Relaxed structures: P-4m2 Si3Ge(110) [diamond structure (100)] on Pnma CaZrO3(010)

1 cell of Si3Ge(110) on 1 of CaZrO3(010), with [1-10] along [001]; the film is strained by +4.9% and +1.9% in the plane and −2.9% along its normal. The learned potential PET-MAD placed the film on the substrate, for up to three pairs of terminations. DFT then relaxed up to 6 Å on each side of the interface, with the rest of the substrate held and the rest of the film rigid, and the same atoms of each slab alone.

The interface (Ca10Ge9H4O30Si27Zr10), relaxed in r2SCAN+rVV10:
90
Lattice="5.572 0 0 0 5.7655 0 0 0 57.6" pbc="T T F"
O 3.321 2.58 6.647
O 5.037 5.459 6.648
Ca 2.929 0.346 6.826
Ca 5.432 3.229 6.827
O 1.045 1.763 8.167
O 1.741 4.645 8.165
Zr 0.021 0.01 8.583
Zr 2.767 2.892 8.583
O 3.823 1.065 9.006
O 4.538 3.946 9.003
O 0.596 0.247 10.625
Ca 5.514 2.579 10.631
O 2.19 3.131 10.625
Ca 2.843 5.461 10.631
O 3.882 1.151 12.155
O 4.475 4.034 12.155
Zr 0 0 12.609
Zr 2.786 2.883 12.609
O 1.096 1.732 13.064
O 1.69 4.615 13.064
Ca 2.711 0.302 14.609
O 3.383 2.644 14.609
Ca 0.075 3.185 14.609
O 4.975 5.527 14.609
O 1.096 1.732 16.155
O 1.69 4.615 16.155
Zr 0 0 16.609
Zr 2.786 2.883 16.609
O 3.882 1.151 17.063
O 4.475 4.034 17.063
O 0.597 0.239 18.608
Ca 5.497 2.581 18.608
O 2.189 3.122 18.608
Ca 2.861 5.464 18.608
O 4.473 4.032 20.133
O 3.885 1.148 20.164
Zr 2.785 2.873 20.604
Zr 0.007 5.756 20.593
O 1.093 1.728 21.046
O 1.684 4.61 21.043
O 3.375 2.754 22.614
Ca 0.086 3.188 22.569
O 4.968 5.452 22.601
Ca 2.724 0.222 22.655
O 1.135 1.63 23.989
O 1.545 4.464 24.127
Zr 5.545 0.101 24.54
Zr 2.703 2.8 24.572
O 3.803 1.063 24.71
O 4.461 3.983 25.185
Si 4.224 4.256 26.81
Ge 0.157 0.22 27.433
Si 2.553 2.812 27.487
Si 4.156 1.531 28.809
Si 1.341 4.358 28.858
Ge 2.755 0.069 30.169
Si 5.514 2.952 30.182
Si 1.353 1.537 31.501
Si 4.133 4.365 31.515
Ge 5.528 0.069 32.846
Si 2.741 2.951 32.846
Si 4.134 1.547 34.173
Si 1.346 4.353 34.172
Ge 2.742 0.069 35.501
Si 5.527 2.951 35.501
Si 1.348 1.547 36.827
Si 4.132 4.353 36.826
Ge 5.528 0.069 38.155
Si 2.741 2.951 38.155
Si 4.134 1.547 39.482
Si 1.346 4.353 39.481
Ge 2.742 0.069 40.81
Si 5.527 2.951 40.81
Si 1.348 1.547 42.136
Si 4.132 4.353 42.135
Ge 5.528 0.069 43.464
Si 2.741 2.951 43.464
Si 4.129 1.538 44.798
Si 1.353 4.36 44.787
Ge 2.74 0.054 46.131
Si 5.536 2.953 46.113
Si 1.332 1.527 47.444
Si 4.156 4.358 47.463
Si 2.792 2.884 48.734
Ge 5.461 0.138 48.783
H 1.957 3.702 49.656
H 0.765 5.129 49.769
Si 4.074 1.513 50.104
H 3.188 0.667 50.952
H 4.94 2.329 51.001

The strained slab of P-4m2 Si3Ge(110) [diamond structure (100)] alone (Ge9H4Si27), relaxed in r2SCAN+rVV10:
40
Lattice="5.572 0 0 0 5.7655 0 0 0 38.4" pbc="T T F"
Si 4.867 3.543 6.943
Si 3.076 3.261 8.325
Ge 5.176 5.451 8.259
Si 4.128 1.494 9.558
Si 1.374 4.371 9.578
Si 0.016 2.876 10.904
Ge 2.722 0.081 10.957
Si 4.162 4.327 12.228
Si 1.363 1.522 12.314
Ge 5.548 0.043 13.607
Si 2.761 2.925 13.607
Si 4.154 1.521 14.934
Si 1.367 4.327 14.933
Ge 2.762 0.043 16.262
Si 5.548 2.925 16.262
Si 1.368 1.521 17.588
Si 4.152 4.327 17.588
Ge 5.548 0.043 18.917
Si 2.761 2.925 18.917
Si 4.154 1.521 20.243
Si 1.367 4.327 20.242
Ge 2.762 0.043 21.571
Si 5.548 2.925 21.571
Si 1.368 1.521 22.898
Si 4.152 4.327 22.897
Ge 5.548 0.043 24.226
Si 2.761 2.925 24.226
Si 1.373 4.333 25.549
Si 4.149 1.512 25.559
Ge 2.761 0.027 26.893
Si 5.556 2.927 26.874
Si 1.352 1.501 28.206
Si 4.177 4.332 28.225
Ge 5.481 0.112 29.544
Si 2.812 2.858 29.496
H 1.978 3.675 30.417
H 0.785 5.103 30.531
Si 4.095 1.486 30.865
H 3.208 0.641 31.713
H 4.96 2.303 31.762

The interface (Ca10Ge9H4O30Si27Zr10), relaxed in r2SCAN+rVV10:
90
Lattice="5.572 0 0 0 5.7655 0 0 0 57.6" pbc="T T F"
O 3.847 1.101 6.632
O 4.512 3.982 6.63
Zr 5.446 0.007 7.055
Zr 2.91 2.891 7.055
O 1.19 1.575 7.411
O 1.596 4.459 7.411
Ca 2.647 0.253 8.85
Ca 0.138 3.135 8.851
O 3.409 2.646 8.967
O 4.949 5.529 8.967
O 1.104 1.714 10.49
O 1.682 4.597 10.49
Zr 2.782 2.864 10.974
Zr 0.004 5.747 10.975
O 3.882 1.151 11.419
O 4.475 4.034 11.419
O 0.597 0.239 12.964
Ca 5.497 2.581 12.964
O 2.189 3.122 12.964
Ca 2.861 5.464 12.964
O 3.882 1.151 14.509
O 4.475 4.034 14.509
Zr 0 0 14.964
Zr 2.786 2.883 14.964
O 1.096 1.732 15.418
O 1.69 4.615 15.418
Ca 2.711 0.302 16.963
O 3.383 2.644 16.963
Ca 0.075 3.185 16.963
O 4.975 5.527 16.963
O 1.096 1.732 18.509
O 1.69 4.615 18.509
Zr 0 0 18.963
Zr 2.786 2.883 18.963
O 3.882 1.151 19.417
O 4.475 4.034 19.417
O 2.178 3.128 20.946
Ca 2.866 5.446 20.933
O 0.623 0.232 20.971
Ca 5.493 2.593 20.956
O 3.905 1.133 22.398
O 4.485 4.042 22.538
Zr 5.555 0.016 22.911
Zr 2.796 2.88 23.018
O 1.081 1.706 23.461
O 1.652 4.597 23.497
O 3.491 2.44 24.799
Ca 5.558 3.18 24.886
Ca 2.529 0.419 24.989
O 5.049 5.544 25.066
Si 4.972 0.053 26.716
Ge 0.827 1.859 27.45
Si 3.154 4.555 27.519
Si 4.829 3.288 28.783
Si 2.048 0.359 28.931
Ge 3.453 1.84 30.214
Si 0.619 4.706 30.202
Si 4.824 0.355 31.547
Si 2.036 3.302 31.531
Ge 0.644 1.827 32.879
Si 3.43 4.709 32.879
Si 2.035 0.345 34.205
Si 4.822 3.305 34.205
Ge 3.43 1.827 35.534
Si 0.644 4.709 35.533
Si 4.821 0.345 36.859
Si 2.037 3.305 36.86
Ge 0.644 1.827 38.188
Si 3.43 4.709 38.188
Si 2.035 0.345 39.514
Si 4.822 3.305 39.515
Ge 3.43 1.827 40.843
Si 0.644 4.709 40.843
Si 4.821 0.345 42.168
Si 2.037 3.305 42.169
Ge 0.644 1.827 43.497
Si 3.43 4.709 43.497
Si 2.041 0.352 44.82
Si 4.817 3.296 44.831
Si 0.652 4.711 46.146
Ge 3.429 1.811 46.164
Si 4.845 0.35 47.496
Si 2.021 3.285 47.477
Ge 0.577 1.896 48.816
Si 3.48 4.642 48.767
H 2.646 5.459 49.689
H 1.454 1.121 49.802
Si 4.763 3.27 50.137
H 3.877 2.425 50.984
H 0.056 4.087 51.033
